Relaxed structures from a DFT study of SiF4 adsorbed on bare Cu2O(111)

They can include metastable forms and reference structures, such as a clean host or a free molecule. Learned potentials proposed many of the starting structures, and made any amorphous part.

A slab (64 Cu, 4 F, 32 O and 1 Si atoms), relaxed in r2SCAN+rVV10 with the first 48 atoms held:
101
Lattice="11.9648 0 0 -5.9824 10.3618 0 0 0 26" pbc="T T F"
O 3.5 1.739 5
O 9.482 1.739 5
O 0.509 6.92 5
O 6.491 6.92 5
Cu -1.04 2.603 5.627
Cu 4.942 2.603 5.627
Cu -4.031 7.784 5.627
Cu 1.951 7.784 5.627
Cu 3.378 0.077 5.687
Cu 9.361 0.077 5.687
Cu 2.124 2.662 5.716
Cu 8.107 2.662 5.716
Cu 0.387 5.258 5.687
Cu 6.369 5.258 5.687
Cu -0.867 7.843 5.716
Cu 5.116 7.843 5.716
O 0.505 3.472 6.111
O 6.487 3.472 6.111
O -2.486 8.653 6.111
O 3.496 8.653 6.111
Cu -2.011 4.684 6.224
Cu 3.971 4.684 6.224
Cu -5.002 9.865 6.224
Cu 0.98 9.865 6.224
O -0.15 0.395 7.472
O 5.833 0.395 7.472
O -3.141 5.576 7.472
O 2.841 5.576 7.472
Cu 0.05 3.676 7.914
Cu 6.032 3.676 7.914
Cu -2.941 8.857 7.914
Cu 3.041 8.857 7.914
Cu 1.334 1.229 8.211
Cu 4.325 1.218 8.158
Cu 7.316 1.229 8.211
Cu 10.307 1.218 8.158
Cu -1.658 6.41 8.211
Cu 1.334 6.399 8.158
Cu 4.325 6.41 8.211
Cu 7.316 6.399 8.158
Cu 2.772 3.872 8.253
Cu 8.754 3.872 8.253
Cu -0.219 9.053 8.253
Cu 5.763 9.053 8.253
O 2.842 2.11 8.836
O 8.824 2.11 8.836
O -0.149 7.291 8.836
O 5.833 7.291 8.836
O -0.279 3.878 9.736
O 2.716 8.939 9.74
O -3.285 9.092 9.728
O 5.791 3.686 9.75
Cu 1.307 4.681 10.298
Cu 7.235 4.72 10.3
Cu 4.218 9.914 10.252
Cu 4.315 4.548 10.449
Cu -1.763 4.782 10.379
Cu 2.801 7.206 10.394
Cu -3.294 7.369 10.408
Cu -4.763 9.978 10.403
Cu 5.787 1.977 10.478
Cu -0.297 2.172 10.459
Cu 1.235 9.752 10.497
Cu -1.755 9.86 10.461
Cu 8.765 1.818 10.66
Cu 2.668 2.182 10.656
Cu 5.776 7.039 10.668
Cu -0.287 7.206 10.663
O 2.845 5.474 11.042
O 8.695 5.643 11.036
O 11.665 0.429 11.061
O 5.754 0.268 11.214
Cu 8.488 4.38 12.441
Cu 5.308 9.543 12.427
O 8.798 1.39 12.474
O 2.49 2.258 12.485
O 5.79 6.677 12.497
O -0.504 7.149 12.494
Cu -2.044 8.192 12.492
Cu 1.831 5.372 12.644
Cu 2.467 0.415 12.659
Cu 4.239 2.754 12.825
Cu 5.086 0.132 12.935
Cu 7.298 2.351 12.945
Cu 10.093 2.621 12.928
Cu 0.912 3.09 12.926
Cu 5.963 4.877 12.88
Cu 1.182 7.74 12.94
Cu 7.087 7.897 12.933
Cu 2.862 9.966 12.927
Cu -0.57 5.374 12.975
Cu 4.231 7.517 13.008
O -3.49 9.051 13.446
O 5.839 3.202 13.529
O -0.629 3.703 13.632
O 2.746 8.307 13.624
F -1.675 10.15 14.627
Si -3.027 8.992 15.091
F -4.239 7.942 15.419
F -1.867 7.983 15.498
F -3.537 10.137 16.053

A slab (64 Cu, 4 F, 32 O and 1 Si atoms), relaxed in r2SCAN+rVV10 with the first 48 atoms held:
101
Lattice="11.9648 0 0 -5.9824 10.3618 0 0 0 26" pbc="T T F"
O 3.5 1.739 5
O 9.482 1.739 5
O 0.509 6.92 5
O 6.491 6.92 5
Cu -1.04 2.603 5.627
Cu 4.942 2.603 5.627
Cu -4.031 7.784 5.627
Cu 1.951 7.784 5.627
Cu 3.378 0.077 5.687
Cu 9.361 0.077 5.687
Cu 2.124 2.662 5.716
Cu 8.107 2.662 5.716
Cu 0.387 5.258 5.687
Cu 6.369 5.258 5.687
Cu -0.867 7.843 5.716
Cu 5.116 7.843 5.716
O 0.505 3.472 6.111
O 6.487 3.472 6.111
O -2.486 8.653 6.111
O 3.496 8.653 6.111
Cu -2.011 4.684 6.224
Cu 3.971 4.684 6.224
Cu -5.002 9.865 6.224
Cu 0.98 9.865 6.224
O -0.15 0.395 7.472
O 5.833 0.395 7.472
O -3.141 5.576 7.472
O 2.841 5.576 7.472
Cu 0.05 3.676 7.914
Cu 6.032 3.676 7.914
Cu -2.941 8.857 7.914
Cu 3.041 8.857 7.914
Cu 1.334 1.229 8.211
Cu 4.325 1.218 8.158
Cu 7.316 1.229 8.211
Cu 10.307 1.218 8.158
Cu -1.658 6.41 8.211
Cu 1.334 6.399 8.158
Cu 4.325 6.41 8.211
Cu 7.316 6.399 8.158
Cu 2.772 3.872 8.253
Cu 8.754 3.872 8.253
Cu -0.219 9.053 8.253
Cu 5.763 9.053 8.253
O 2.842 2.11 8.836
O 8.824 2.11 8.836
O -0.149 7.291 8.836
O 5.833 7.291 8.836
O 5.702 3.879 9.736
O -3.268 8.94 9.74
O 2.697 9.093 9.728
O -0.192 3.687 9.75
Cu 1.252 4.721 10.3
Cu 7.289 4.682 10.298
Cu -1.765 9.914 10.252
Cu -1.667 4.549 10.449
Cu 4.219 4.783 10.379
Cu -3.182 7.207 10.393
Cu 2.688 7.371 10.409
Cu 1.218 9.978 10.402
Cu -0.195 1.979 10.478
Cu 5.684 2.173 10.459
Cu -4.748 9.753 10.497
Cu 4.226 9.861 10.461
Cu 2.782 1.819 10.66
Cu 8.65 2.187 10.655
Cu -0.209 7.039 10.668
Cu 5.693 7.208 10.663
O -3.139 5.476 11.041
O 2.712 5.644 11.036
O 5.682 0.43 11.061
O 11.735 0.269 11.214
Cu 2.504 4.384 12.443
Cu -0.68 9.549 12.43
O 2.814 1.393 12.474
O 8.472 2.265 12.485
O -0.197 6.681 12.497
O 5.474 7.153 12.494
Cu 3.935 8.194 12.498
Cu 7.81 5.378 12.643
Cu 8.448 0.421 12.651
Cu 10.221 2.759 12.825
Cu 11.065 0.137 12.934
Cu 1.314 2.354 12.946
Cu 4.109 2.624 12.928
Cu 6.893 3.095 12.926
Cu -0.021 4.881 12.88
Cu 7.16 7.744 12.94
Cu 1.099 7.902 12.93
Cu -3.125 9.969 12.928
Cu 5.409 5.377 12.975
Cu -1.756 7.521 13.008
O 2.487 9.057 13.441
O -0.143 3.207 13.531
O 5.351 3.706 13.632
O -3.242 8.311 13.626
F 4.302 10.155 14.625
Si 2.934 9.017 15.091
F 1.708 7.985 15.423
F 4.079 8.001 15.521
F 2.427 10.181 16.032

A slab (64 Cu, 4 F, 32 O and 1 Si atoms), relaxed in r2SCAN+rVV10 with the first 48 atoms held:
101
Lattice="11.9648 0 0 -5.9824 10.3618 0 0 0 26" pbc="T T F"
O 3.5 1.739 5
O 9.482 1.739 5
O 0.509 6.92 5
O 6.491 6.92 5
Cu -1.04 2.603 5.627
Cu 4.942 2.603 5.627
Cu -4.031 7.784 5.627
Cu 1.951 7.784 5.627
Cu 3.378 0.077 5.687
Cu 9.361 0.077 5.687
Cu 2.124 2.662 5.716
Cu 8.107 2.662 5.716
Cu 0.387 5.258 5.687
Cu 6.369 5.258 5.687
Cu -0.867 7.843 5.716
Cu 5.116 7.843 5.716
O 0.505 3.472 6.111
O 6.487 3.472 6.111
O -2.486 8.653 6.111
O 3.496 8.653 6.111
Cu -2.011 4.684 6.224
Cu 3.971 4.684 6.224
Cu -5.002 9.865 6.224
Cu 0.98 9.865 6.224
O -0.15 0.395 7.472
O 5.833 0.395 7.472
O -3.141 5.576 7.472
O 2.841 5.576 7.472
Cu 0.05 3.676 7.914
Cu 6.032 3.676 7.914
Cu -2.941 8.857 7.914
Cu 3.041 8.857 7.914
Cu 1.334 1.229 8.211
Cu 4.325 1.218 8.158
Cu 7.316 1.229 8.211
Cu 10.307 1.218 8.158
Cu -1.658 6.41 8.211
Cu 1.334 6.399 8.158
Cu 4.325 6.41 8.211
Cu 7.316 6.399 8.158
Cu 2.772 3.872 8.253
Cu 8.754 3.872 8.253
Cu -0.219 9.053 8.253
Cu 5.763 9.053 8.253
O 2.842 2.11 8.836
O 8.824 2.11 8.836
O -0.149 7.291 8.836
O 5.833 7.291 8.836
O 5.72 3.747 9.739
O -0.257 3.766 9.738
O -3.23 8.95 9.741
O 2.751 8.932 9.74
Cu 1.266 4.7 10.271
Cu 7.231 4.689 10.291
Cu -4.73 9.896 10.297
Cu 1.256 9.888 10.29
Cu -0.243 2.039 10.426
Cu 5.738 2.018 10.421
Cu 4.243 4.629 10.414
Cu -1.742 4.656 10.382
Cu -3.204 7.223 10.429
Cu 2.773 7.207 10.434
Cu -1.728 9.813 10.396
Cu 4.254 9.804 10.385
Cu 2.7 1.827 10.659
Cu 8.719 1.802 10.66
Cu -0.154 6.996 10.666
Cu 5.851 7.021 10.666
O 5.732 0.302 11.111
O 11.704 0.316 11.096
O 2.765 5.484 11.11
O 8.736 5.495 11.087
Cu 8.494 4.088 12.345
Cu 2.37 4.138 12.396
Cu 0.099 9.274 12.37
Cu 6.06 9.32 12.39
O 8.622 1.272 12.454
O 2.595 1.358 12.466
O -0.124 6.476 12.464
O 5.915 6.544 12.471
Cu 4.108 2.346 12.835
Cu 5.896 4.733 12.818
Cu 7.114 2.216 12.896
Cu 10.091 2.278 12.922
Cu -0.168 4.684 12.904
Cu -1.593 7.503 12.891
Cu 4.396 7.499 12.892
Cu 2.651 9.838 12.883
Cu -3.338 9.922 12.88
Cu 1.072 2.239 12.976
Cu 1.404 7.373 12.954
Cu 7.43 7.456 12.958
O 5.635 3.07 13.482
O -0.402 3.044 13.612
O 2.88 8.19 13.571
O -3.064 8.282 13.572
F 6.144 1.66 15.733
F 4.114 3.305 15.707
F 6.555 4.241 15.756
Si 5.597 3.067 16.152
F 5.569 3.057 17.72

A slab (64 Cu and 32 O atoms), relaxed in r2SCAN+rVV10 with the first 48 atoms held:
96
Lattice="11.9648 0 0 -5.9824 10.3618 0 0 0 26" pbc="T T F"
O 3.5 1.739 5
O 9.482 1.739 5
O 0.509 6.92 5
O 6.491 6.92 5
Cu -1.04 2.603 5.627
Cu 4.942 2.603 5.627
Cu -4.031 7.784 5.627
Cu 1.951 7.784 5.627
Cu 3.378 0.077 5.687
Cu 9.361 0.077 5.687
Cu 2.124 2.662 5.716
Cu 8.107 2.662 5.716
Cu 0.387 5.258 5.687
Cu 6.369 5.258 5.687
Cu -0.867 7.843 5.716
Cu 5.116 7.843 5.716
O 0.505 3.472 6.111
O 6.487 3.472 6.111
O -2.486 8.653 6.111
O 3.496 8.653 6.111
Cu -2.011 4.684 6.224
Cu 3.971 4.684 6.224
Cu -5.002 9.865 6.224
Cu 0.98 9.865 6.224
O -0.15 0.395 7.472
O 5.833 0.395 7.472
O -3.141 5.576 7.472
O 2.841 5.576 7.472
Cu 0.05 3.676 7.914
Cu 6.032 3.676 7.914
Cu -2.941 8.857 7.914
Cu 3.041 8.857 7.914
Cu 1.334 1.229 8.211
Cu 4.325 1.218 8.158
Cu 7.316 1.229 8.211
Cu 10.307 1.218 8.158
Cu -1.658 6.41 8.211
Cu 1.334 6.399 8.158
Cu 4.325 6.41 8.211
Cu 7.316 6.399 8.158
Cu 2.772 3.872 8.253
Cu 8.754 3.872 8.253
Cu -0.219 9.053 8.253
Cu 5.763 9.053 8.253
O 2.842 2.11 8.836
O 8.824 2.11 8.836
O -0.149 7.291 8.836
O 5.833 7.291 8.836
O -0.332 3.871 9.726
O 2.791 8.883 9.745
O -3.372 9.179 9.701
O 5.847 3.767 9.761
Cu 1.269 4.622 10.291
Cu 7.301 4.784 10.308
Cu -1.783 9.918 10.319
Cu -4.896 10.083 10.276
Cu 5.843 2.028 10.38
Cu 4.338 4.574 10.435
Cu -1.773 4.832 10.392
Cu 2.869 7.139 10.365
Cu -3.354 7.485 10.449
Cu 1.316 9.767 10.415
Cu -0.341 2.192 10.513
Cu 4.202 9.834 10.476
Cu 8.778 1.929 10.667
Cu 2.673 2.255 10.67
Cu 5.728 7.048 10.662
Cu -0.453 7.436 10.662
O 5.785 0.282 10.978
O 2.81 5.4 11.01
O -3.24 5.753 11.056
O 11.563 0.472 11.195
Cu 1.657 5.912 12.417
O 8.796 1.758 12.511
O 2.524 2.503 12.509
O 5.677 6.763 12.499
O -0.814 7.684 12.489
Cu 4.962 0.581 12.64
Cu 8.312 4.729 12.6
Cu -5.496 10.08 12.628
Cu 10.097 3.036 12.821
Cu 0.951 3.451 12.814
Cu 4.091 7.709 12.761
Cu 0.944 8.161 12.842
Cu 2.708 10.296 12.755
Cu -0.704 5.873 12.894
Cu 7.146 7.821 12.874
Cu -2.336 8.687 12.859
Cu 2.589 0.722 13.025
Cu 7.254 2.594 13.044
Cu 4.241 2.889 13.014
Cu 5.853 5.008 12.998
O 2.618 8.591 13.339
O -0.598 4.159 13.436
O -3.937 9.36 13.528
O 5.803 3.369 13.756
